Relaxed structures: Fm-3m ZrO2(110) on F-43m InP(110)

4 cells of ZrO2(110) on 3 of InP(110), with [1-10] along [1-1-2]; the film is strained by +0.3% and +0.3% in the plane and −0.1% along its normal. The learned potential PET-MAD placed the film on the substrate, for up to three pairs of terminations. DFT then relaxed up to 6 Å on each side of the interface, with the rest of the substrate held and the rest of the film rigid, and the same atoms of each slab alone.

The interface (33 In, 88 O, 33 P and 44 Zr atoms), relaxed in r2SCAN+rVV10:
198
Lattice="4.162 5.886 0 -8.3241 5.886 0 0 0 56" pbc="T T F"
P -2.083 4.235 7.094
P 2.079 4.235 7.094
P -2.083 10.121 7.094
In -4.165 5.468 7.755
In -0.003 5.468 7.755
In -4.165 11.354 7.755
In -2.078 2.93 9.314
In -6.24 8.816 9.314
In -2.078 8.816 9.314
P 0.002 1.466 9.414
P -4.16 7.352 9.414
P 0.002 7.352 9.414
P -2.08 4.383 11.448
P 2.082 4.383 11.448
P -2.08 10.269 11.448
In -4.16 5.865 11.508
In 0.002 5.865 11.508
In -4.16 11.752 11.508
P 0 1.472 13.554
In -2.081 2.943 13.554
In 2.081 2.943 13.554
P -4.162 7.357 13.554
P 0 7.357 13.554
In -2.081 8.829 13.554
In 0 0 15.635
P -6.243 4.414 15.635
P -2.081 4.415 15.635
P 2.081 4.415 15.635
In -4.162 5.886 15.635
In 0 5.886 15.635
P 0 1.472 17.716
In -2.081 2.943 17.716
In 2.081 2.943 17.716
P -4.162 7.357 17.716
P 0 7.357 17.716
In -2.081 8.829 17.716
In 0 0 19.797
P -6.243 4.414 19.797
P -2.081 4.415 19.797
P 2.081 4.415 19.797
In -4.162 5.886 19.797
In 0 5.886 19.797
P 0 1.472 21.878
In -2.081 2.943 21.878
In 2.081 2.943 21.878
P -4.162 7.357 21.878
P 0 7.357 21.878
In -2.081 8.829 21.878
In -8.292 5.89 23.918
In -4.167 5.862 23.906
P -2.113 4.372 24.013
P 2.097 4.462 23.955
In -0.029 5.888 24.017
P -2.07 10.267 23.965
P 0.042 1.674 25.83
P -4.151 7.425 25.945
In -2.192 2.842 26.099
In 2.155 3.074 26.094
In -2.015 8.818 26.084
P -0.042 7.184 26.253
In -4.288 5.603 27.615
In -8.189 5.972 27.722
P -2.243 4.268 28.247
P -2.167 10.196 28.189
P 2.352 4.436 28.252
In 0.032 5.392 28.259
O 0.302 1.473 29.267
O -0.263 5.661 30.418
O -4.983 8.038 30.648
O -5.024 3.754 30.819
O -2.955 2.224 30.905
Zr -3.091 4.325 30.876
O -2.74 6.479 30.878
Zr -7.036 7.431 30.87
Zr -5.048 10.092 30.908
Zr -0.83 7.505 31.029
O 1.311 3.623 31.068
O -7.442 5.322 31.07
O -1.766 3.919 32.423
Zr 0.187 4.633 32.352
O 2.382 5.486 32.359
Zr -3.946 7.302 32.351
O 0.005 1.977 32.49
Zr -6.213 4.561 32.582
O -4.045 5.129 32.622
O -1.947 8.219 32.618
Zr -2.04 1.697 32.711
O -5.955 6.724 32.729
O -4.137 9.431 32.694
O 0.053 6.684 32.754
O 0.912 4.004 34.207
O -3.172 2.523 34.315
O -7.401 5.371 34.327
Zr 1.058 1.619 34.387
Zr 3.11 4.558 34.413
O -3.274 6.907 34.373
O -1.166 0.947 34.494
O -5.321 3.908 34.46
Zr -3.142 4.666 34.494
Zr -1.099 7.528 34.475
O -1.237 5.437 34.551
O -5.45 8.416 34.645
Zr -2.093 1.645 36.209
O -0.013 2.382 36.21
O -2.092 3.852 36.209
Zr -6.255 4.588 36.209
Zr -0.012 4.588 36.209
O -4.175 5.325 36.21
O 2.068 5.325 36.21
O -6.254 6.795 36.209
O -0.011 6.795 36.209
Zr -4.174 7.531 36.209
O -2.094 8.268 36.21
O -4.173 9.738 36.209
O -1.052 0.909 38.004
Zr 1.028 1.645 38.004
O -3.135 2.382 38.004
O -5.214 3.852 38.004
O 1.03 3.852 38.004
Zr -3.134 4.588 38.004
Zr 3.109 4.588 38.004
O -7.297 5.325 38.004
O -1.054 5.325 38.004
O -3.132 6.795 38.004
Zr -1.053 7.531 38.004
O -5.216 8.268 38.004
Zr -2.093 1.645 39.798
O -0.013 2.382 39.798
O -2.092 3.852 39.798
Zr -6.255 4.588 39.798
Zr -0.012 4.588 39.798
O -4.175 5.325 39.798
O 2.068 5.325 39.798
O -6.254 6.795 39.798
O -0.011 6.795 39.798
Zr -4.174 7.531 39.798
O -2.094 8.268 39.798
O -4.173 9.738 39.798
O -1.052 0.909 41.592
Zr 1.028 1.645 41.592
O -3.135 2.382 41.593
O -5.214 3.852 41.592
O 1.03 3.852 41.592
Zr -3.134 4.588 41.592
Zr 3.109 4.588 41.592
O -7.297 5.325 41.593
O -1.054 5.325 41.593
O -3.132 6.795 41.592
Zr -1.053 7.531 41.592
O -5.216 8.268 41.593
Zr -2.093 1.645 43.387
O -0.013 2.382 43.387
O -2.092 3.852 43.387
Zr -6.255 4.588 43.387
Zr -0.012 4.588 43.387
O -4.175 5.325 43.387
O 2.068 5.325 43.387
O -6.254 6.795 43.387
O -0.011 6.795 43.387
Zr -4.174 7.531 43.387
O -2.094 8.268 43.387
O -4.173 9.738 43.387
O -0.805 0.734 45.127
Zr 1.054 1.625 45.077
O -4.967 3.677 45.127
O 1.276 3.677 45.127
Zr -3.108 4.568 45.077
Zr 3.135 4.568 45.077
O -2.886 6.62 45.127
Zr -1.027 7.511 45.077
O -2.899 2.219 45.239
O -7.061 5.162 45.239
O -0.818 5.162 45.239
O -4.98 8.105 45.239
O -2.393 4.069 47.019
O -6.555 7.012 47.019
O -0.312 7.012 47.019
O -4.474 9.955 47.019
O -0.337 2.611 47.061
O -4.499 5.554 47.061
O 1.744 5.554 47.061
O -2.418 8.498 47.061
Zr -2.326 1.811 47.285
Zr -6.488 4.754 47.285
Zr -0.245 4.754 47.285
Zr -4.407 7.697 47.285
Zr 0.758 1.833 48.594
Zr -3.404 4.776 48.594
Zr 2.839 4.776 48.594
Zr -1.323 7.719 48.594
O -1.192 1.008 48.916
O -3.367 2.552 48.864
O -5.354 3.951 48.916
O 0.889 3.951 48.916
O -7.529 5.495 48.864
O -1.286 5.495 48.864
O -3.273 6.894 48.916
O -5.448 8.438 48.864

The strained slab of Fm-3m ZrO2(110) alone (88 O and 44 Zr atoms), relaxed in r2SCAN+rVV10:
132
Lattice="4.162 5.886 0 -8.3241 5.886 0 0 0 32" pbc="T T F"
O -0.84 0.81 6.948
O -3.012 2.347 6.903
O -5.002 3.753 6.949
O 1.242 3.755 6.948
O -7.174 5.29 6.903
O -0.931 5.289 6.903
O -2.921 6.697 6.948
O -5.093 8.232 6.903
Zr -2.899 4.474 7.21
Zr -7.061 7.417 7.21
Zr -0.819 7.417 7.21
Zr -4.981 10.361 7.21
Zr -1.893 1.555 8.526
Zr -6.055 4.498 8.526
Zr 0.188 4.498 8.526
Zr -3.974 7.441 8.525
O 0.235 2.258 8.771
O -1.824 3.713 8.766
O -3.927 5.201 8.771
O 2.316 5.201 8.772
O -5.986 6.656 8.766
O 0.257 6.656 8.765
O -1.846 8.144 8.772
O -3.905 9.599 8.765
O -1.287 1.127 10.558
O -5.449 4.07 10.558
O 0.794 4.07 10.558
O -3.368 7.013 10.558
Zr 0.995 1.719 10.702
O -3.38 2.606 10.67
Zr -3.167 4.662 10.702
Zr 3.076 4.662 10.702
O -7.543 5.549 10.67
O -1.3 5.549 10.67
Zr -1.086 7.605 10.702
O -5.462 8.492 10.67
Zr -2.102 1.702 12.406
O -0.022 2.439 12.406
O -2.101 3.909 12.406
Zr -6.264 4.645 12.406
Zr -0.021 4.645 12.406
O -4.184 5.382 12.406
O 2.059 5.382 12.406
O -6.263 6.852 12.406
O -0.02 6.852 12.406
Zr -4.183 7.588 12.406
O -2.103 8.325 12.406
O -4.182 9.795 12.406
O -1.06 0.966 14.2
Zr 1.02 1.702 14.2
O -3.143 2.439 14.201
O -5.222 3.909 14.2
O 1.021 3.909 14.2
Zr -3.142 4.645 14.2
Zr 3.101 4.645 14.2
O -7.305 5.382 14.201
O -1.062 5.382 14.201
O -3.141 6.852 14.2
Zr -1.061 7.588 14.2
O -5.224 8.325 14.201
Zr -2.102 1.702 15.994
O -0.022 2.439 15.995
O -2.101 3.909 15.995
Zr -6.264 4.645 15.994
Zr -0.021 4.645 15.994
O -4.184 5.382 15.995
O 2.059 5.382 15.995
O -6.263 6.852 15.995
O -0.02 6.852 15.995
Zr -4.183 7.588 15.994
O -2.103 8.325 15.995
O -4.182 9.795 15.995
O -1.06 0.966 17.789
Zr 1.02 1.702 17.789
O -3.143 2.439 17.789
O -5.222 3.909 17.789
O 1.021 3.909 17.789
Zr -3.142 4.645 17.789
Zr 3.101 4.645 17.789
O -7.305 5.382 17.789
O -1.062 5.382 17.789
O -3.141 6.852 17.789
Zr -1.061 7.588 17.789
O -5.224 8.325 17.789
Zr -2.102 1.702 19.583
O -0.022 2.439 19.584
O -2.101 3.909 19.583
Zr -6.264 4.645 19.583
Zr -0.021 4.645 19.583
O -4.184 5.382 19.584
O 2.059 5.382 19.584
O -6.263 6.852 19.583
O -0.02 6.852 19.583
Zr -4.183 7.588 19.583
O -2.103 8.325 19.584
O -4.182 9.795 19.583
O -0.814 0.791 21.323
Zr 1.045 1.682 21.273
O -4.976 3.734 21.323
O 1.267 3.734 21.323
Zr -3.117 4.625 21.273
Zr 3.126 4.625 21.273
O -2.895 6.677 21.323
Zr -1.036 7.568 21.273
O -2.907 2.276 21.435
O -7.07 5.219 21.435
O -0.827 5.219 21.435
O -4.988 8.162 21.435
O -2.402 4.126 23.215
O -6.564 7.069 23.215
O -0.321 7.069 23.215
O -4.483 10.012 23.215
O -0.346 2.669 23.258
O -4.508 5.612 23.258
O 1.735 5.612 23.258
O -2.427 8.555 23.258
Zr -2.335 1.868 23.482
Zr -6.497 4.811 23.482
Zr -0.254 4.811 23.482
Zr -4.416 7.754 23.482
Zr 0.749 1.89 24.79
Zr -3.413 4.833 24.79
Zr 2.83 4.833 24.79
Zr -1.332 7.776 24.79
O -1.201 1.065 25.112
O -3.375 2.61 25.06
O -5.363 4.008 25.112
O 0.88 4.008 25.112
O -7.537 5.553 25.06
O -1.294 5.553 25.06
O -3.282 6.951 25.112
O -5.456 8.495 25.06
